Relaxed structures from a DFT study of W on Ir's site at the 1/2⟨110⟩ edge dislocation in Ir (Fm-3m)

They can include metastable forms and reference structures, such as a clean host or a free molecule. Learned potentials proposed many of the starting structures, and made any amorphous part.

The defect in the dipole's cell (Ir743W), relaxed in PBEsol with the first 506 atoms held:
744
Lattice="42.242 0 0 0.0701 26.5451 2.3458 0 0 9.383" pbc="T T T"
Ir 19.674 1.133 0.743
Ir 2.668 1.22 0.73
Ir 16.853 1.278 0.72
Ir 5.489 1.352 0.706
Ir 8.315 1.439 0.677
Ir 11.181 1.449 0.669
Ir 14.026 1.4 0.69
Ir 28.224 7.383 0.734
Ir 30.926 7.353 0.733
Ir 33.63 7.372 0.733
Ir 36.332 7.435 0.734
Ir 25.526 7.457 0.736
Ir 39.026 7.532 0.736
Ir 22.84 7.565 0.741
Ir 41.702 7.654 0.747
Ir 42.103 1.085 0.75
Ir 20.177 7.7 0.76
Ir 2.107 7.796 0.775
Ir 17.555 7.863 0.803
Ir 4.707 7.96 0.83
Ir 7.276 8.044 0.896
Ir 9.841 8.022 0.949
Ir 12.414 8.031 0.931
Ir 14.977 8.009 0.867
Ir 6.8 3.602 1.431
Ir 9.733 3.622 1.377
Ir 12.665 3.618 1.392
Ir 23.969 3.109 1.533
Ir 37.836 3.08 1.538
Ir 21.181 3.238 1.515
Ir 40.616 3.198 1.523
Ir 1.162 3.329 1.503
Ir 18.383 3.382 1.49
Ir 3.962 3.468 1.474
Ir 15.565 3.534 1.456
Ir 26.924 9.634 1.507
Ir 29.598 9.582 1.502
Ir 32.273 9.576 1.502
Ir 34.949 9.616 1.505
Ir 24.257 9.728 1.515
Ir 37.622 9.698 1.511
Ir 40.283 9.813 1.522
Ir 0.686 9.95 1.541
Ir 21.604 9.854 1.529
Ir 18.97 10.005 1.554
Ir 3.313 10.1 1.57
Ir 5.931 10.223 1.606
Ir 13.737 10.248 1.623
Ir 16.351 10.158 1.589
Ir 8.541 10.271 1.633
Ir 11.137 10.272 1.638
Ir 0.492 16.664 1.564
Ir 19.172 16.71 1.567
Ir 3.149 16.787 1.577
Ir 16.514 16.827 1.579
Ir 5.818 16.881 1.584
Ir 8.494 16.936 1.588
Ir 11.169 16.945 1.59
Ir 13.844 16.908 1.586
Ir 8.284 5.759 2.011
Ir 11.192 5.761 1.983
Ir 14.15 5.728 2.069
Ir 17.116 5.632 2.23
Ir 5.264 5.703 2.182
Ir 30.916 5.138 2.314
Ir 25.435 5.249 2.306
Ir 28.178 5.171 2.312
Ir 33.652 5.159 2.313
Ir 36.393 5.227 2.308
Ir 39.138 5.327 2.3
Ir 22.684 5.359 2.296
Ir 41.892 5.447 2.288
Ir 19.923 5.49 2.277
Ir 2.424 5.579 2.26
Ir 22.99 12.017 2.301
Ir 38.904 11.98 2.296
Ir 41.544 12.115 2.315
Ir 20.355 12.164 2.323
Ir 1.937 12.261 2.339
Ir 21.048 25.434 2.341
Ir 40.864 25.39 2.347
Ir 1.424 25.523 2.329
Ir 4.221 25.648 2.309
Ir 18.241 25.573 2.321
Ir 7.017 25.749 2.291
Ir 15.44 25.696 2.301
Ir 9.823 25.798 2.282
Ir 12.638 25.779 2.285
Ir 17.726 12.317 2.352
Ir 4.569 12.395 2.368
Ir 15.094 12.433 2.383
Ir 7.204 12.476 2.398
Ir 9.835 12.503 2.415
Ir 12.462 12.49 2.409
Ir 1.739 18.95 2.353
Ir 17.926 18.993 2.353
Ir 4.428 19.056 2.357
Ir 7.128 19.131 2.358
Ir 15.235 19.091 2.356
Ir 9.832 19.166 2.358
Ir 12.534 19.152 2.358
Ir 6.901 1.404 3.036
Ir 12.611 1.437 3.022
Ir 9.741 1.451 3.015
Ir 40.702 1.019 3.105
Ir 21.08 1.062 3.099
Ir 1.263 1.153 3.086
Ir 18.266 1.205 3.077
Ir 4.078 1.289 3.065
Ir 15.44 1.345 3.052
Ir 26.874 7.415 3.08
Ir 29.575 7.362 3.079
Ir 32.278 7.357 3.079
Ir 34.981 7.399 3.079
Ir 24.181 7.507 3.083
Ir 37.68 7.48 3.08
Ir 21.505 7.63 3.094
Ir 40.367 7.59 3.086
Ir 0.788 7.722 3.104
Ir 18.86 7.777 3.123
Ir 3.413 7.877 3.145
Ir 21.742 14.33 3.109
Ir 40.161 14.284 3.102
Ir 0.554 14.429 3.126
Ir 19.109 14.479 3.132
Ir 3.196 14.561 3.144
Ir 16.465 14.604 3.149
Ir 0.226 21.094 3.146
Ir 19.435 21.139 3.143
Ir 2.979 21.211 3.135
Ir 5.723 21.307 3.128
Ir 13.938 21.339 3.125
Ir 16.682 21.254 3.132
Ir 8.463 21.368 3.123
Ir 11.2 21.38 3.123
Ir 16.264 7.949 3.179
Ir 5.994 8.019 3.209
Ir 13.695 8.034 3.247
Ir 5.849 14.661 3.157
Ir 8.505 14.715 3.168
Ir 11.159 14.723 3.171
Ir 13.813 14.687 3.163
Ir 8.557 8.041 3.273
Ir 11.129 8.018 3.297
Ir 8.262 3.624 3.741
Ir 11.193 3.619 3.722
Ir 19.783 3.308 3.849
Ir 2.56 3.398 3.836
Ir 5.374 3.54 3.803
Ir 16.979 3.456 3.82
Ir 14.134 3.597 3.773
Ir 28.261 9.602 3.85
Ir 30.936 9.573 3.847
Ir 33.611 9.59 3.849
Ir 39.225 3.137 3.877
Ir 22.576 3.172 3.871
Ir 42.009 3.262 3.859
Ir 25.59 9.676 3.856
Ir 36.286 9.652 3.853
Ir 22.928 9.787 3.867
Ir 38.954 9.752 3.861
Ir 20.285 9.927 3.886
Ir 41.608 9.879 3.876
Ir 2.001 10.024 3.9
Ir 17.659 10.085 3.916
Ir 4.623 10.17 3.934
Ir 20.495 16.641 3.904
Ir 41.413 16.594 3.9
Ir 1.818 16.728 3.917
Ir 4.482 16.838 3.927
Ir 17.845 16.773 3.92
Ir 7.156 16.914 3.933
Ir 9.832 16.946 3.935
Ir 12.507 16.933 3.934
Ir 15.18 16.873 3.929
Ir 1.507 23.342 3.911
Ir 18.154 23.39 3.906
Ir 4.286 23.459 3.897
Ir 7.058 23.548 3.886
Ir 15.374 23.501 3.892
Ir 9.83 23.593 3.882
Ir 12.601 23.575 3.884
Ir 15.043 10.213 3.953
Ir 7.238 10.257 3.968
Ir 9.84 10.274 3.984
Ir 12.435 10.265 3.979
Ir 9.744 5.763 4.33
Ir 6.777 5.737 4.43
Ir 12.648 5.752 4.35
Ir 15.676 5.691 4.517
Ir 24.061 5.301 4.647
Ir 37.765 5.274 4.65
Ir 21.305 5.423 4.634
Ir 40.514 5.385 4.641
Ir 1.031 5.513 4.623
Ir 3.833 5.646 4.58
Ir 18.526 5.561 4.604
Ir 37.58 11.921 4.634
Ir 24.311 11.953 4.638
Ir 5.619 25.703 4.646
Ir 14.04 25.745 4.637
Ir 8.418 25.781 4.63
Ir 11.232 25.798 4.628
Ir 29.547 5.148 4.66
Ir 32.284 5.142 4.66
Ir 26.807 5.205 4.655
Ir 35.022 5.188 4.657
Ir 40.225 12.045 4.651
Ir 21.671 12.089 4.657
Ir 0.62 12.187 4.672
Ir 19.04 12.241 4.683
Ir 3.253 12.332 4.699
Ir 5.886 12.443 4.729
Ir 16.41 12.382 4.713
Ir 13.778 12.468 4.744
Ir 0.401 18.888 4.692
Ir 19.265 18.933 4.693
Ir 3.081 19.006 4.701
Ir 16.582 19.046 4.701
Ir 5.777 19.098 4.703
Ir 13.885 19.127 4.703
Ir 8.48 19.154 4.704
Ir 11.183 19.165 4.704
Ir 19.644 25.504 4.677
Ir 42.266 25.457 4.684
Ir 2.823 25.587 4.665
Ir 16.84 25.638 4.656
Ir 8.52 12.495 4.755
Ir 11.148 12.501 4.761
Ir 19.675 1.132 5.434
Ir 42.103 1.085 5.442
Ir 2.668 1.22 5.422
Ir 16.853 1.279 5.411
Ir 5.489 1.353 5.398
Ir 8.315 1.439 5.369
Ir 11.181 1.449 5.36
Ir 14.027 1.4 5.381
Ir 28.224 7.383 5.425
Ir 30.926 7.353 5.424
Ir 33.63 7.372 5.425
Ir 36.332 7.435 5.425
Ir 25.526 7.457 5.427
Ir 39.026 7.532 5.428
Ir 22.84 7.565 5.433
Ir 41.702 7.653 5.439
Ir 20.177 7.7 5.451
Ir 2.107 7.796 5.467
Ir 17.555 7.863 5.494
Ir 4.706 7.96 5.521
Ir 20.427 14.406 5.467
Ir 41.478 14.357 5.46
Ir 1.874 14.498 5.481
Ir 17.789 14.546 5.487
Ir 4.521 14.617 5.497
Ir 7.177 14.694 5.509
Ir 9.832 14.725 5.517
Ir 12.485 14.711 5.514
Ir 15.139 14.652 5.502
Ir 1.604 21.155 5.486
Ir 18.057 21.2 5.483
Ir 4.352 21.263 5.477
Ir 7.094 21.343 5.471
Ir 15.309 21.3 5.474
Ir 9.832 21.38 5.468
Ir 12.568 21.366 5.469
Ir 7.276 8.044 5.588
Ir 9.841 8.022 5.641
Ir 12.414 8.031 5.622
Ir 14.977 8.009 5.559
Ir 15.564 3.534 6.148
Ir 6.8 3.602 6.122
Ir 9.733 3.622 6.068
Ir 12.665 3.618 6.084
Ir 23.969 3.109 6.225
Ir 37.836 3.08 6.229
Ir 21.181 3.238 6.207
Ir 40.616 3.198 6.214
Ir 1.162 3.329 6.194
Ir 18.384 3.381 6.181
Ir 3.962 3.468 6.166
Ir 26.924 9.634 6.198
Ir 29.598 9.582 6.194
Ir 32.273 9.576 6.193
Ir 34.949 9.616 6.197
Ir 24.257 9.728 6.206
Ir 37.622 9.698 6.203
Ir 40.283 9.813 6.213
Ir 0.686 9.95 6.232
Ir 21.604 9.854 6.221
Ir 18.97 10.005 6.245
Ir 2.897 23.403 6.249
Ir 16.763 23.449 6.244
Ir 5.673 23.508 6.236
Ir 13.988 23.544 6.232
Ir 8.444 23.577 6.229
Ir 11.215 23.592 6.228
Ir 3.313 10.1 6.262
Ir 5.931 10.223 6.298
Ir 13.737 10.248 6.314
Ir 16.351 10.158 6.28
Ir 8.541 10.271 6.324
Ir 11.137 10.272 6.33
Ir 0.492 16.664 6.256
Ir 19.172 16.71 6.259
Ir 3.149 16.787 6.269
Ir 16.514 16.827 6.271
Ir 5.818 16.881 6.276
Ir 8.494 16.936 6.28
Ir 11.169 16.945 6.281
Ir 13.844 16.908 6.277
Ir 0.115 23.28 6.266
Ir 19.548 23.326 6.261
Ir 8.284 5.759 6.702
Ir 11.192 5.761 6.675
Ir 14.15 5.728 6.76
Ir 17.116 5.632 6.922
Ir 5.264 5.703 6.873
Ir 30.916 5.138 7.006
Ir 25.435 5.249 6.998
Ir 28.178 5.17 7.004
Ir 33.652 5.159 7.005
Ir 36.393 5.227 7
Ir 39.138 5.327 6.992
Ir 22.684 5.359 6.987
Ir 41.892 5.447 6.98
Ir 19.923 5.49 6.968
Ir 2.424 5.579 6.952
Ir 22.99 12.017 6.993
Ir 38.904 11.98 6.988
Ir 41.544 12.115 7.006
Ir 20.355 12.164 7.015
Ir 1.936 12.261 7.031
Ir 17.726 12.317 7.043
Ir 1.739 18.95 7.044
Ir 17.926 18.993 7.044
Ir 4.428 19.056 7.048
Ir 7.128 19.131 7.049
Ir 15.235 19.091 7.048
Ir 9.832 19.166 7.05
Ir 12.534 19.152 7.049
Ir 21.048 25.434 7.033
Ir 40.864 25.39 7.039
Ir 1.424 25.523 7.02
Ir 4.221 25.648 7.001
Ir 18.241 25.573 7.013
Ir 7.017 25.749 6.983
Ir 15.441 25.696 6.992
Ir 9.823 25.798 6.973
Ir 12.638 25.779 6.977
Ir 4.569 12.395 7.059
Ir 15.094 12.433 7.075
Ir 7.204 12.476 7.089
Ir 9.835 12.503 7.106
Ir 12.462 12.49 7.101
Ir 15.44 1.345 7.743
Ir 6.901 1.405 7.728
Ir 12.611 1.437 7.714
Ir 9.741 1.451 7.706
Ir 40.702 1.019 7.797
Ir 21.08 1.062 7.791
Ir 1.264 1.153 7.778
Ir 18.266 1.205 7.769
Ir 4.078 1.289 7.756
Ir 26.874 7.415 7.772
Ir 29.575 7.362 7.77
Ir 32.278 7.357 7.77
Ir 34.981 7.399 7.771
Ir 24.181 7.507 7.775
Ir 37.68 7.48 7.772
Ir 21.505 7.63 7.786
Ir 40.367 7.59 7.777
Ir 0.788 7.722 7.796
Ir 18.86 7.777 7.815
Ir 3.413 7.877 7.837
Ir 21.742 14.33 7.801
Ir 40.161 14.284 7.794
Ir 0.554 14.429 7.817
Ir 19.109 14.479 7.824
Ir 3.196 14.561 7.835
Ir 16.465 14.604 7.841
Ir 5.849 14.661 7.849
Ir 0.226 21.094 7.838
Ir 19.435 21.139 7.835
Ir 2.979 21.211 7.827
Ir 5.723 21.307 7.819
Ir 13.938 21.339 7.817
Ir 16.682 21.254 7.824
Ir 8.463 21.368 7.815
Ir 11.2 21.38 7.814
Ir 16.264 7.949 7.87
Ir 5.994 8.019 7.9
Ir 13.695 8.034 7.938
Ir 8.505 14.715 7.86
Ir 11.159 14.723 7.863
Ir 13.813 14.687 7.855
Ir 8.558 8.041 7.964
Ir 11.129 8.018 7.988
Ir 8.262 3.625 8.433
Ir 11.194 3.619 8.413
Ir 19.783 3.308 8.541
Ir 2.56 3.398 8.527
Ir 5.374 3.54 8.494
Ir 16.979 3.456 8.511
Ir 14.134 3.597 8.465
Ir 28.261 9.602 8.542
Ir 30.935 9.573 8.539
Ir 33.611 9.59 8.54
Ir 25.59 9.676 8.547
Ir 36.286 9.652 8.545
Ir 39.225 3.137 8.568
Ir 22.576 3.172 8.562
Ir 42.009 3.262 8.551
Ir 22.928 9.787 8.558
Ir 38.954 9.752 8.553
Ir 20.285 9.927 8.577
Ir 41.608 9.879 8.567
Ir 2.001 10.024 8.591
Ir 17.659 10.085 8.608
Ir 4.623 10.17 8.625
Ir 15.043 10.213 8.644
Ir 20.495 16.641 8.596
Ir 41.413 16.594 8.592
Ir 1.818 16.728 8.609
Ir 4.482 16.838 8.619
Ir 17.845 16.773 8.612
Ir 7.156 16.914 8.624
Ir 9.832 16.946 8.627
Ir 12.507 16.933 8.625
Ir 15.18 16.873 8.62
Ir 1.507 23.342 8.603
Ir 18.154 23.39 8.598
Ir 4.286 23.459 8.588
Ir 7.058 23.548 8.577
Ir 15.374 23.501 8.583
Ir 9.83 23.593 8.574
Ir 12.601 23.575 8.575
Ir 7.238 10.257 8.659
Ir 9.84 10.274 8.675
Ir 12.435 10.265 8.671
Ir 9.744 5.764 9.022
Ir 12.648 5.752 9.041
Ir 6.776 5.737 9.122
Ir 15.676 5.691 9.209
Ir 26.807 5.205 9.347
Ir 35.022 5.188 9.348
Ir 24.061 5.301 9.339
Ir 37.765 5.274 9.342
Ir 21.305 5.423 9.326
Ir 40.515 5.385 9.332
Ir 1.031 5.513 9.315
Ir 3.833 5.646 9.271
Ir 18.526 5.561 9.295
Ir 37.58 11.921 9.326
Ir 24.311 11.953 9.33
Ir 40.225 12.045 9.342
Ir 21.671 12.089 9.349
Ir 16.84 25.638 9.348
Ir 5.619 25.703 9.337
Ir 14.04 25.745 9.329
Ir 8.418 25.781 9.322
Ir 11.232 25.798 9.319
Ir 29.547 5.148 9.351
Ir 32.284 5.142 9.352
Ir 0.62 12.187 9.363
Ir 19.04 12.241 9.374
Ir 3.253 12.332 9.39
Ir 5.886 12.443 9.421
Ir 16.41 12.382 9.404
Ir 8.52 12.495 9.446
Ir 13.777 12.468 9.436
Ir 0.401 18.888 9.384
Ir 19.265 18.933 9.385
Ir 3.081 19.006 9.393
Ir 16.582 19.046 9.392
Ir 5.777 19.098 9.395
Ir 13.885 19.127 9.395
Ir 8.48 19.154 9.395
Ir 11.183 19.165 9.395
Ir 19.644 25.504 9.369
Ir 42.266 25.457 9.375
Ir 2.823 25.587 9.356
Ir 11.148 12.501 9.452
Ir 20.427 14.406 10.159
Ir 41.478 14.357 10.152
Ir 1.874 14.498 10.172
Ir 17.789 14.546 10.179
Ir 4.521 14.617 10.188
Ir 7.177 14.694 10.201
Ir 9.832 14.725 10.209
Ir 12.485 14.711 10.206
Ir 15.139 14.652 10.194
Ir 1.604 21.155 10.178
Ir 18.057 21.2 10.175
Ir 4.352 21.263 10.168
Ir 7.094 21.343 10.162
Ir 15.309 21.3 10.166
Ir 9.832 21.38 10.16
Ir 12.568 21.366 10.161
Ir 2.897 23.403 10.941
Ir 16.763 23.449 10.936
Ir 5.673 23.508 10.928
Ir 13.988 23.544 10.924
Ir 8.444 23.577 10.92
Ir 11.215 23.592 10.92
Ir 0.115 23.28 10.957
Ir 19.548 23.326 10.952
Ir 30.897 0.72 0.811
Ir 33.706 0.747 0.801
Ir 28.089 0.76 0.798
Ir 36.508 0.835 0.788
Ir 25.285 0.861 0.784
Ir 22.483 0.992 0.763
Ir 39.303 0.955 0.769
Ir 26.747 3.003 1.546
Ir 35.063 2.985 1.549
Ir 29.657 16.245 1.461
Ir 32.251 16.238 1.459
Ir 27.05 16.29 1.479
Ir 34.857 16.27 1.475
Ir 24.435 16.409 1.514
Ir 37.473 16.373 1.509
Ir 40.096 16.522 1.542
Ir 21.812 16.567 1.546
Ir 29.52 2.937 1.555
Ir 32.292 2.931 1.556
Ir 30.958 18.554 2.088
Ir 25.824 18.549 2.246
Ir 28.388 18.472 2.171
Ir 33.53 18.463 2.165
Ir 36.094 18.519 2.239
Ir 28.29 11.824 2.272
Ir 30.942 11.794 2.265
Ir 33.596 11.811 2.27
Ir 25.636 11.899 2.286
Ir 36.253 11.874 2.283
Ir 23.236 18.717 2.307
Ir 38.679 18.675 2.302
Ir 41.313 18.821 2.337
Ir 20.596 18.866 2.338
Ir 29.532 25.072 2.42
Ir 32.389 25.067 2.421
Ir 35.232 25.128 2.395
Ir 26.69 25.15 2.39
Ir 23.865 25.288 2.365
Ir 38.053 25.253 2.37
Ir 29.636 14.029 3.027
Ir 32.261 14.023 3.026
Ir 27.003 14.072 3.049
Ir 34.895 14.052 3.044
Ir 26.685 0.804 3.139
Ir 35.109 0.784 3.143
Ir 23.883 0.924 3.119
Ir 37.906 0.892 3.124
Ir 37.529 14.145 3.074
Ir 24.371 14.179 3.08
Ir 29.488 0.732 3.153
Ir 32.308 0.725 3.154
Ir 36.931 20.827 3.216
Ir 24.966 20.858 3.204
Ir 22.192 21.007 3.165
Ir 39.71 20.965 3.17
Ir 28.077 20.77 3.426
Ir 33.822 20.756 3.43
W 30.951 20.738 3.458
Ir 25.744 16.341 3.841
Ir 28.36 16.266 3.809
Ir 30.954 16.262 3.806
Ir 33.547 16.254 3.806
Ir 36.164 16.313 3.836
Ir 30.906 2.922 3.903
Ir 25.363 3.047 3.885
Ir 28.132 2.965 3.899
Ir 33.68 2.953 3.9
Ir 36.445 3.024 3.889
Ir 38.783 16.446 3.872
Ir 23.126 16.488 3.878
Ir 40.964 23.215 3.93
Ir 20.943 23.26 3.925
Ir 26.567 22.944 3.982
Ir 35.342 22.92 3.989
Ir 23.739 23.116 3.953
Ir 38.17 23.078 3.958
Ir 29.552 22.893 4.065
Ir 32.357 22.888 4.065
Ir 29.664 18.544 4.48
Ir 32.253 18.543 4.475
Ir 34.812 18.474 4.546
Ir 29.616 11.803 4.612
Ir 32.269 11.797 4.612
Ir 34.925 11.835 4.622
Ir 26.962 11.854 4.624
Ir 27.106 18.492 4.553
Ir 24.536 18.63 4.625
Ir 37.382 18.59 4.618
Ir 39.992 18.749 4.668
Ir 21.921 18.794 4.672
Ir 28.075 25.121 4.75
Ir 25.278 25.214 4.72
Ir 36.642 25.185 4.725
Ir 39.464 25.324 4.704
Ir 22.451 25.365 4.698
Ir 30.961 25.082 4.784
Ir 33.847 25.107 4.754
Ir 28.32 14.042 5.38
Ir 30.949 14.019 5.367
Ir 33.577 14.029 5.377
Ir 25.687 14.118 5.41
Ir 36.211 14.091 5.404
Ir 38.845 14.212 5.434
Ir 23.057 14.253 5.44
Ir 30.897 0.712 5.499
Ir 28.084 0.763 5.497
Ir 33.711 0.751 5.5
Ir 36.509 0.835 5.481
Ir 25.284 0.861 5.477
Ir 22.483 0.992 5.456
Ir 39.304 0.955 5.461
Ir 23.595 20.938 5.536
Ir 38.303 20.899 5.543
Ir 41.092 21.03 5.5
Ir 20.811 21.075 5.496
Ir 26.437 20.807 5.609
Ir 35.435 20.787 5.632
Ir 29.557 20.776 5.814
Ir 32.355 20.769 5.812
Ir 29.521 2.937 6.245
Ir 32.29 2.93 6.246
Ir 26.747 3.003 6.24
Ir 35.064 2.985 6.243
Ir 29.659 16.247 6.152
Ir 32.25 16.243 6.15
Ir 27.052 16.292 6.168
Ir 34.855 16.272 6.164
Ir 24.436 16.409 6.206
Ir 37.472 16.372 6.201
Ir 40.096 16.521 6.233
Ir 21.813 16.566 6.238
Ir 27.997 22.897 6.347
Ir 25.15 23.04 6.314
Ir 36.758 23.007 6.319
Ir 39.568 23.146 6.289
Ir 22.34 23.188 6.284
Ir 30.959 22.923 6.443
Ir 33.903 22.888 6.356
Ir 30.959 18.498 6.822
Ir 33.527 18.479 6.848
Ir 25.826 18.545 6.939
Ir 28.392 18.488 6.853
Ir 36.092 18.515 6.931
Ir 28.288 11.822 6.963
Ir 30.942 11.794 6.955
Ir 33.597 11.809 6.961
Ir 25.635 11.897 6.976
Ir 36.253 11.872 6.973
Ir 23.235 18.714 6.997
Ir 38.68 18.671 6.992
Ir 41.312 18.822 7.029
Ir 20.598 18.867 7.031
Ir 29.5 25.073 7.105
Ir 32.421 25.07 7.109
Ir 35.229 25.129 7.091
Ir 26.692 25.151 7.086
Ir 23.862 25.291 7.054
Ir 38.055 25.255 7.059
Ir 29.635 14.023 7.718
Ir 32.262 14.017 7.717
Ir 27.004 14.073 7.738
Ir 34.894 14.053 7.734
Ir 29.493 0.73 7.845
Ir 32.302 0.723 7.846
Ir 26.686 0.804 7.832
Ir 35.109 0.785 7.836
Ir 23.884 0.925 7.812
Ir 37.906 0.893 7.817
Ir 37.529 14.144 7.765
Ir 24.371 14.179 7.771
Ir 36.864 20.838 7.932
Ir 25.03 20.869 7.92
Ir 22.196 21.005 7.854
Ir 39.705 20.963 7.858
Ir 27.922 20.774 8.059
Ir 33.96 20.761 8.076
Ir 30.957 20.76 8.155
Ir 30.954 16.244 8.495
Ir 25.744 16.339 8.533
Ir 28.356 16.266 8.501
Ir 33.552 16.253 8.498
Ir 36.164 16.31 8.528
Ir 30.906 2.926 8.593
Ir 28.134 2.963 8.589
Ir 33.677 2.951 8.59
Ir 36.449 3.028 8.582
Ir 25.359 3.052 8.578
Ir 38.783 16.446 8.564
Ir 23.126 16.487 8.569
Ir 23.743 23.111 8.642
Ir 38.166 23.074 8.647
Ir 40.964 23.214 8.622
Ir 20.942 23.258 8.617
Ir 29.452 22.876 8.743
Ir 32.452 22.877 8.75
Ir 35.337 22.946 8.694
Ir 26.57 22.97 8.687
Ir 29.669 18.496 9.167
Ir 32.249 18.493 9.164
Ir 34.812 18.476 9.244
Ir 29.616 11.804 9.303
Ir 32.269 11.797 9.302
Ir 34.924 11.838 9.313
Ir 26.962 11.857 9.315
Ir 27.107 18.494 9.251
Ir 24.534 18.624 9.313
Ir 37.383 18.586 9.307
Ir 21.922 18.795 9.364
Ir 39.99 18.751 9.36
Ir 30.958 25.07 9.432
Ir 25.272 25.22 9.414
Ir 36.647 25.191 9.419
Ir 39.458 25.322 9.394
Ir 22.456 25.362 9.389
Ir 28.11 25.1 9.452
Ir 33.813 25.088 9.456
Ir 28.319 14.043 10.072
Ir 30.948 14.017 10.061
Ir 33.578 14.03 10.069
Ir 25.686 14.118 10.101
Ir 36.213 14.09 10.096
Ir 38.845 14.212 10.126
Ir 23.057 14.252 10.132
Ir 23.594 20.932 10.214
Ir 38.306 20.895 10.22
Ir 41.092 21.03 10.191
Ir 20.811 21.075 10.188
Ir 26.515 20.814 10.361
Ir 35.372 20.792 10.378
Ir 29.497 20.748 10.485
Ir 32.407 20.743 10.488
Ir 25.149 23.033 11.006
Ir 36.759 23.001 11.012
Ir 39.567 23.146 10.978
Ir 22.342 23.187 10.974
Ir 28.03 22.906 11.079
Ir 30.955 22.875 11.104
Ir 33.875 22.895 11.087
